Relaxed structures: Fm-3m Pt(111) on Pm-3m YPd3(111)

13 cells of Pt(111) on 3 of YPd3(111), with [3-41] along [1-21]; the film is strained by −0.3% and −0.3% in the plane and +0.6% along its normal. The learned potential PET-MAD placed the film on the substrate, for up to three pairs of terminations. DFT then relaxed up to 6 Å on each side of the interface, with the rest of the substrate held and the rest of the film rigid, and the same atoms of each slab alone.

The interface (Pd45Pt78Y15), relaxed in r2SCAN+rVV10:
138
Lattice="0 10.0012 0 -8.6613 -5.0006 0 0 0 38.4" pbc="T T F"
Y -2.886 -1.659 7.553
Y -5.773 3.341 7.553
Y 0.001 3.341 7.553
Pd -7.221 -4.163 7.662
Pd -5.776 -1.663 7.662
Pd -7.223 0.841 7.662
Pd -4.334 0.837 7.662
Pd -1.449 0.841 7.662
Pd -2.888 3.338 7.662
Pd -4.336 5.841 7.662
Pd -1.446 5.838 7.662
Pd -0.001 8.339 7.662
Pd -7.231 -2.491 9.943
Pd -4.321 -2.489 9.942
Pd -2.891 -0.01 9.943
Pd -7.208 2.512 9.942
Pd -4.343 2.51 9.943
Pd -1.433 2.512 9.942
Pd -5.778 4.99 9.943
Pd -0.003 4.99 9.943
Pd -1.456 7.51 9.943
Y -5.779 0.002 9.962
Y -0.005 0.002 9.962
Y -2.892 5.003 9.962
Y -5.774 -3.334 12.299
Pd -7.218 -0.833 12.299
Pd -4.331 -0.833 12.299
Pd -1.444 -0.833 12.299
Pd -5.774 1.667 12.299
Y -2.887 1.667 12.299
Pd 0 1.667 12.299
Pd -7.218 4.167 12.299
Pd -4.331 4.167 12.299
Pd -1.444 4.167 12.299
Pd -2.887 6.667 12.299
Y 0 6.668 12.299
Pd -5.759 -1.675 14.622
Pd -7.219 0.827 14.633
Pd -4.327 0.854 14.631
Pd -1.444 0.851 14.637
Pd -2.886 3.334 14.638
Pd -7.216 5.818 14.626
Pd -4.339 5.829 14.644
Y -8.64 -1.659 14.652
Y -2.899 -1.647 14.675
Y -5.789 3.314 14.657
Pd -1.437 5.847 14.651
Pd -0.021 8.323 14.653
Pd -7.116 -2.568 16.922
Pd -8.622 0.037 16.994
Y -5.73 -0.017 16.959
Y -0.032 0.002 16.979
Pd -2.889 0.168 16.983
Pd -7.319 2.435 16.988
Pd -4.311 2.533 17.015
Pd -1.418 2.568 16.965
Pd -5.792 4.95 16.968
Y -2.86 4.996 16.977
Pd -4.353 7.428 17.002
Pd -1.515 7.517 17.032
Pt -6.363 3.119 19.344
Pt -7.795 -2.309 19.419
Pt -5.109 -1.532 19.396
Pt -2.355 -0.834 19.371
Pt -7.106 0.403 19.373
Pt -4.389 1.102 19.366
Pt -3.765 3.815 19.416
Pt -1.102 4.574 19.395
Pt -3.079 6.572 19.363
Pt -0.356 7.3 19.428
Pt -1.756 1.853 19.48
Pt -5.732 5.822 19.461
Pt -8.361 5 19.617
Pt -6.632 -1.159 21.704
Pt -3.963 -0.397 21.695
Pt -8.657 0.726 21.725
Pt -5.976 1.509 21.671
Pt -3.327 2.29 21.739
Pt -0.665 3.05 21.741
Pt -5.325 4.22 21.718
Pt -2.659 4.984 21.699
Pt -4.621 6.919 21.735
Pt -1.956 7.667 21.714
Pt -7.284 -3.819 21.795
Pt -1.327 0.351 21.78
Pt -7.948 3.402 21.764
Pt -6.202 -2.718 24.016
Pt -3.543 -1.954 23.981
Pt -8.208 -0.813 23.984
Pt -5.546 -0.034 23.978
Pt -2.9 0.737 24.009
Pt -0.224 1.505 24.017
Pt -7.547 1.866 23.996
Pt -4.901 2.657 23.975
Pt -2.225 3.432 24.003
Pt -6.89 4.573 24.008
Pt -4.219 5.344 23.997
Pt -1.559 6.111 23.997
Pt -0.891 8.802 24.007
Pt -7.794 -2.367 26.251
Pt -5.129 -1.598 26.251
Pt -2.464 -0.829 26.251
Pt -7.128 0.326 26.251
Pt -4.463 1.095 26.251
Pt -1.798 1.864 26.251
Pt -6.462 3.018 26.251
Pt -3.797 3.787 26.251
Pt -1.132 4.557 26.251
Pt -8.46 4.941 26.251
Pt -5.795 5.711 26.251
Pt -3.13 6.48 26.251
Pt -0.465 7.249 26.251
Pt -7.352 -3.907 28.512
Pt -6.686 -1.214 28.512
Pt -4.021 -0.445 28.512
Pt -1.356 0.324 28.512
Pt -6.019 1.478 28.512
Pt -3.354 2.248 28.512
Pt -0.689 3.017 28.512
Pt -8.018 3.402 28.512
Pt -5.353 4.171 28.512
Pt -2.688 4.94 28.512
Pt -0.023 5.71 28.512
Pt -4.687 6.864 28.512
Pt -2.022 7.633 28.512
Pt -6.246 -2.752 30.813
Pt -3.581 -1.983 30.813
Pt -8.245 -0.829 30.813
Pt -5.58 -0.06 30.813
Pt -2.914 0.709 30.813
Pt -0.249 1.479 30.813
Pt -7.578 1.863 30.813
Pt -4.913 2.633 30.813
Pt -2.248 3.402 30.813
Pt -6.912 4.556 30.813
Pt -4.247 5.325 30.813
Pt -1.582 6.095 30.813
Pt -0.916 8.787 30.813

The strained slab of Fm-3m Pt(111) alone (Pt78), relaxed in r2SCAN+rVV10:
78
Lattice="0 10.0012 0 -8.6613 -5.0006 0 0 0 25.6" pbc="T T F"
Pt -7.743 -2.323 7.107
Pt -5.078 -1.554 7.107
Pt -2.413 -0.784 7.107
Pt -7.077 0.37 7.107
Pt -4.412 1.139 7.107
Pt -1.747 1.908 7.107
Pt -6.41 3.062 7.107
Pt -3.745 3.832 7.107
Pt -1.08 4.601 7.107
Pt -8.409 4.986 7.107
Pt -5.744 5.755 7.107
Pt -3.079 6.524 7.107
Pt -0.414 7.294 7.107
Pt -7.297 -3.864 9.408
Pt -6.63 -1.172 9.408
Pt -3.966 -0.402 9.408
Pt -1.3 0.367 9.408
Pt -8.629 0.752 9.408
Pt -5.964 1.521 9.408
Pt -3.299 2.29 9.408
Pt -0.634 3.06 9.408
Pt -7.963 3.444 9.408
Pt -5.298 4.214 9.408
Pt -2.633 4.983 9.408
Pt -4.632 6.906 9.408
Pt -1.967 7.676 9.408
Pt -6.185 -2.71 11.67
Pt -3.52 -1.94 11.67
Pt -8.184 -0.786 11.67
Pt -5.519 -0.017 11.67
Pt -2.854 0.752 11.67
Pt -0.189 1.522 11.67
Pt -7.518 1.906 11.67
Pt -4.853 2.676 11.67
Pt -2.188 3.445 11.67
Pt -6.852 4.599 11.67
Pt -4.187 5.368 11.67
Pt -1.522 6.138 11.67
Pt -0.855 8.83 11.67
Pt -7.737 -2.324 13.93
Pt -5.072 -1.555 13.93
Pt -2.407 -0.786 13.93
Pt -7.071 0.368 13.93
Pt -4.406 1.138 13.93
Pt -1.741 1.907 13.93
Pt -6.405 3.061 13.93
Pt -3.74 3.83 13.93
Pt -1.075 4.6 13.93
Pt -8.403 4.984 13.93
Pt -5.738 5.753 13.93
Pt -3.073 6.523 13.93
Pt -0.408 7.292 13.93
Pt -7.295 -3.864 16.192
Pt -6.629 -1.171 16.192
Pt -3.964 -0.402 16.192
Pt -1.299 0.367 16.192
Pt -8.627 0.752 16.192
Pt -5.962 1.521 16.192
Pt -3.297 2.291 16.192
Pt -0.632 3.06 16.192
Pt -7.961 3.445 16.192
Pt -5.296 4.214 16.192
Pt -2.631 4.983 16.192
Pt -4.63 6.906 16.192
Pt -1.965 7.676 16.192
Pt -6.189 -2.71 18.493
Pt -3.524 -1.94 18.493
Pt -8.188 -0.786 18.493
Pt -5.523 -0.017 18.493
Pt -2.858 0.752 18.493
Pt -0.193 1.522 18.493
Pt -7.521 1.906 18.493
Pt -4.856 2.675 18.493
Pt -2.191 3.445 18.493
Pt -6.855 4.599 18.493
Pt -4.19 5.368 18.493
Pt -1.525 6.137 18.493
Pt -0.859 8.83 18.493
